Relaxed structures from a DFT study of one Cd atom on free-standing graphene with a four-atom hole (one C and its three neighbours)

They can include metastable forms and reference structures, such as a clean host or a free molecule. Learned potentials proposed many of the starting structures, and made any amorphous part.

A slab (C68Cd, net moment 1 μB), relaxed in r2SCAN+rVV10:
69
Lattice="14.7285 0 0 -7.3642 12.7552 0 0 0 14" pbc="T T F"
C 2.071 1.198 5.515
C 12.622 1.198 5.517
C 4.787 1.381 5.52
C 7.348 1.406 5.523
C 9.908 1.382 5.522
C 3.481 2.01 5.516
C 11.215 2.01 5.518
C -0.89 2.072 5.518
C 0.856 2.071 5.517
C 6.074 2.1 5.52
C 8.621 2.101 5.52
C -1.18 3.483 5.52
C 1.148 3.486 5.518
C 3.59 3.456 5.516
C 6.1 3.522 5.516
C 8.596 3.523 5.517
C 11.106 3.456 5.518
C 2.391 4.193 5.518
C 4.856 4.211 5.516
C 7.348 4.243 5.516
C 9.84 4.212 5.517
C 12.306 4.194 5.52
C -0.015 4.272 5.52
C -2.461 5.637 5.521
C 2.429 5.638 5.52
C -0.016 5.665 5.522
C 4.891 5.662 5.516
C 7.348 5.684 5.515
C 9.805 5.661 5.518
C -1.247 6.367 5.524
C 1.217 6.367 5.523
C 3.665 6.37 5.519
C 6.129 6.417 5.516
C 8.567 6.418 5.516
C 11.033 6.37 5.521
C -3.712 7.805 5.524
C -1.247 7.782 5.527
C 1.216 7.783 5.527
C 3.68 7.805 5.523
C 6.151 7.892 5.517
C 8.546 7.892 5.518
C -2.473 8.491 5.528
C -0.015 8.494 5.529
C 2.443 8.491 5.527
C -4.943 8.561 5.522
C 4.912 8.561 5.522
C 7.348 8.709 5.516
C -2.463 9.907 5.53
C -0.014 9.917 5.532
C 2.434 9.909 5.53
C -4.935 9.992 5.524
C 4.903 9.991 5.524
C 7.346 10.337 5.516
C -3.67 10.604 5.528
C -1.241 10.624 5.531
C 1.211 10.625 5.532
C 3.641 10.604 5.528
C -6.011 10.956 5.521
C 5.982 10.953 5.521
C -3.772 12.006 5.526
C -1.267 12.04 5.529
C 1.236 12.041 5.53
C 3.742 12.008 5.527
C -5.144 12.455 5.521
C 5.109 12.462 5.522
C -2.537 12.729 5.526
C -0.015 12.744 5.528
C 2.505 12.729 5.527
Cd 14.722 -0.001 8.485

A slab (C68Cd, net moment 1 μB), relaxed in r2SCAN+rVV10:
69
Lattice="14.7285 0 0 -7.3642 12.7552 0 0 0 14" pbc="T T F"
C 2.08 1.204 5.449
C 12.635 1.216 5.445
C 4.802 1.392 5.447
C 7.364 1.417 5.447
C 9.924 1.393 5.448
C 3.497 2.02 5.448
C 11.23 2.023 5.444
C -0.874 2.086 5.45
C 6.089 2.111 5.444
C 8.636 2.112 5.444
C 6.115 3.533 5.442
C 8.611 3.534 5.439
C 11.122 3.469 5.443
C 4.871 4.222 5.449
C 9.855 4.224 5.439
C 7.364 4.254 5.439
C 7.364 5.695 5.44
C 9.821 5.673 5.44
C -3.679 6.381 5.447
C 6.146 6.428 5.448
C 8.583 6.429 5.439
C -3.695 7.816 5.449
C 8.563 7.902 5.44
C -4.926 8.572 5.443
C 7.366 8.719 5.443
C -4.917 10.002 5.445
C 7.368 10.344 5.442
C -5.992 10.968 5.444
C -3.757 12.016 5.45
C -5.133 12.462 5.447
C 7.364 0 5.456
C 0.869 2.08 5.453
C -1.164 3.495 5.455
C 1.163 3.496 5.46
C 3.605 3.466 5.452
C -2.407 4.206 5.45
C 2.406 4.204 5.461
C 0.002 4.284 5.463
C -2.445 5.649 5.454
C 2.445 5.649 5.469
C 0.001 5.677 5.47
C 4.907 5.672 5.454
C -1.231 6.378 5.466
C 1.233 6.378 5.476
C 3.681 6.38 5.466
C -1.23 7.793 5.469
C 1.233 7.794 5.48
C 3.697 7.816 5.471
C 6.167 7.902 5.452
C -2.456 8.502 5.46
C 0.003 8.505 5.477
C 2.46 8.502 5.479
C 4.929 8.57 5.464
C -2.446 9.918 5.459
C 0.003 9.928 5.474
C 2.451 9.92 5.476
C 4.92 10 5.461
C -3.653 10.615 5.45
C -1.224 10.635 5.464
C 1.228 10.636 5.473
C 3.659 10.617 5.465
C 6.004 10.956 5.456
C 3.757 12.021 5.457
C -1.252 12.051 5.457
C 1.252 12.052 5.463
C 5.119 12.482 5.454
C -2.523 12.739 5.451
C 2.519 12.742 5.457
Cd 5.938 11.879 8.561

A slab (C68Cd), relaxed in r2SCAN+rVV10:
69
Lattice="14.7285 0 0 -7.3642 12.7552 0 0 0 14" pbc="T T F"
C 7.363 4.252 5.55
C 2.083 1.203 5.561
C 12.644 1.203 5.56
C 4.802 1.389 5.561
C 7.364 1.414 5.561
C 9.924 1.389 5.561
C 3.495 2.017 5.56
C 11.231 2.018 5.558
C -0.869 2.079 5.568
C 0.866 2.078 5.57
C 6.089 2.108 5.556
C 8.636 2.109 5.555
C -1.163 3.492 5.577
C 1.163 3.493 5.581
C 3.604 3.464 5.566
C 6.115 3.53 5.553
C 8.611 3.531 5.55
C 11.123 3.465 5.559
C -2.406 4.202 5.573
C 2.405 4.201 5.581
C 4.87 4.22 5.561
C 9.855 4.22 5.554
C 0 4.281 5.588
C -2.444 5.646 5.582
C 2.444 5.646 5.593
C 0 5.675 5.6
C 4.906 5.67 5.568
C 7.363 5.693 5.552
C 9.821 5.67 5.559
C -3.68 6.378 5.573
C -1.232 6.376 5.598
C 1.231 6.376 5.605
C 3.679 6.379 5.586
C 6.144 6.427 5.561
C 8.582 6.427 5.555
C -3.696 7.814 5.579
C -1.231 7.791 5.604
C 1.232 7.792 5.611
C 3.696 7.815 5.594
C 6.166 7.901 5.566
C 8.561 7.901 5.559
C -2.458 8.499 5.594
C 0 8.503 5.611
C 2.458 8.5 5.606
C -4.928 8.571 5.57
C 4.928 8.571 5.582
C 7.364 8.719 5.56
C -2.448 9.916 5.591
C 0.001 9.925 5.605
C 2.449 9.917 5.603
C -4.92 10.001 5.572
C 4.92 10.001 5.583
C 7.363 10.349 5.561
C -3.655 10.613 5.579
C -1.226 10.633 5.595
C 1.226 10.633 5.601
C 3.656 10.614 5.591
C -5.994 10.969 5.565
C 5.997 10.965 5.571
C -3.757 12.014 5.573
C -1.252 12.048 5.581
C 1.252 12.048 5.585
C 3.758 12.016 5.58
C -5.133 12.461 5.565
C 5.129 12.467 5.569
C -2.523 12.736 5.571
C 2.522 12.737 5.576
C 0 12.752 5.576
Cd 14.665 0.032 8.45

A slab (C68Cd, net moment 2 μB), relaxed in r2SCAN+rVV10:
69
Lattice="14.7285 0 0 -7.3642 12.7552 0 0 0 14" pbc="T T F"
C 2.55 0.082 6.855
C 2.548 1.471 6.853
C 1.346 2.169 6.853
C 3.766 2.175 6.936
C 1.257 3.537 6.946
C -3.673 12.076 6.949
C 4.934 0.019 6.991
Cd 0.244 0.143 7.042
C 4.96 1.438 6.989
C 3.725 3.577 6.988
C 0.003 4.216 7.017
C 2.483 4.265 6.988
C -0.015 5.63 7.049
C 2.457 5.671 7.048
C -3.712 10.651 7.019
C 12.33 1.289 7.124
C 7.389 1.417 7.094
C 9.833 1.385 7.135
C 13.509 2.037 7.091
C 6.178 2.142 7.056
C 8.613 2.118 7.124
C 11.072 2.053 7.13
C -1.209 3.452 7.066
C 8.61 3.538 7.126
C 11.068 3.489 7.121
C 6.167 3.561 7.076
C 9.837 4.234 7.127
C 12.287 4.2 7.095
C 4.943 4.28 7.054
C 7.387 4.265 7.114
C -2.464 5.636 7.087
C 4.921 5.691 7.092
C 7.369 5.688 7.125
C 9.814 5.667 7.119
C -1.246 6.352 7.073
C 1.211 6.354 7.058
C 3.681 6.383 7.088
C 6.14 6.401 7.122
C 8.584 6.403 7.126
C 11.035 6.372 7.1
C -3.716 7.804 7.088
C -1.26 7.777 7.078
C 1.194 7.768 7.089
C 3.659 7.795 7.119
C 6.115 7.824 7.134
C 8.555 7.842 7.121
C -2.487 8.501 7.074
C -0.035 8.484 7.086
C 2.415 8.475 7.115
C 4.88 8.509 7.137
C 9.78 8.541 7.095
C 7.314 8.563 7.129
C -2.496 9.929 7.051
C -0.04 9.906 7.09
C 2.398 9.889 7.132
C 4.85 9.934 7.145
C -4.98 9.982 7.067
C 7.281 10.034 7.123
C -1.257 10.628 7.061
C 1.182 10.61 7.116
C 3.6 10.582 7.147
C 5.996 10.699 7.137
C 8.518 10.682 7.09
C -1.225 12.048 7.051
C 1.215 12.028 7.121
C 3.663 11.989 7.146
C 4.898 12.599 7.138
C 2.444 12.728 7.138
C 0.003 12.752 7.091
